Relaxed crystal structures

Li2Nb4O11 (C2/c), relaxed in r2SCAN:
{"group": "C2/c", "cell": {"a": 10.968, "b": 6.156, "c": 12.712, "beta": 106.84}, "sites": [["Li", "8f", 0.1075, 0.2563, 0.5588], ["Nb", "4c", 0.25, 0.25, 0], ["Nb", "4e", 0, 0.617, 0.25], ["Nb", "8f", 0.1755, 0.0749, 0.2486], ["O", "4e", 0, 0.9913, 0.25], ["O", "8f", 0.077, 0.3374, 0.9079], ["O", "8f", 0.1152, 0.3656, 0.2474], ["O", "8f", 0.1576, 0.2532, 0.7206], ["O", "8f", 0.1693, 0.0731, 0.0935], ["O", "8f", 0.2465, 0.0093, 0.4058]]}

AgBi5Nb4O18 (Cm), relaxed in r2SCAN:
{"group": "Cm", "cell": {"a": 5.502, "b": 25.062, "c": 5.548, "beta": 90.82}, "sites": [["Ag", "2a", 0.0002, 0, -0.0003], ["Bi", "2a", 0.4825, 0, 0.538], ["Bi", "4b", 0.0414, 0.3008, 0.5609], ["Bi", "4b", 0.4865, 0.2999, 0.0598], ["Nb", "4b", 0.0022, 0.0837, 0.4867], ["Nb", "4b", 0.5, 0.0849, 0.9927], ["O", "2a", 0.0877, 0, 0.4424], ["O", "2a", 0.4477, 0, 0.9347], ["O", "4b", 0.0815, 0.3434, 0.9502], ["O", "4b", 0.222, 0.0917, 0.1744], ["O", "4b", 0.2238, 0.4317, 0.2484], ["O", "4b", 0.2465, 0.2506, 0.2743], ["O", "4b", 0.2783, 0.2494, 0.7763], ["O", "4b", 0.2974, 0.4339, 0.7417], ["O", "4b", 0.3153, 0.0841, 0.6621], ["O", "4b", 0.4452, 0.343, 0.4717]]}

Sr5Nb4O15 (P-3c1), relaxed in r2SCAN:
{"group": "P-3c1", "cell": {"a": 5.671, "c": 22.955}, "sites": [["Sr", "2a", 0, 0, 0.25], ["Sr", "4d", "1/3", "2/3", 0.0297], ["Sr", "4d", "1/3", "2/3", 0.3584], ["Nb", "4c", 0, 0, 0.0906], ["Nb", "4d", "1/3", "2/3", 0.1972], ["O", "6f", 0.4571, 0, 0.25], ["O", "12g", 0.1025, 0.3322, 0.4444], ["O", "12g", 0.12, 0.3321, 0.6539]]}
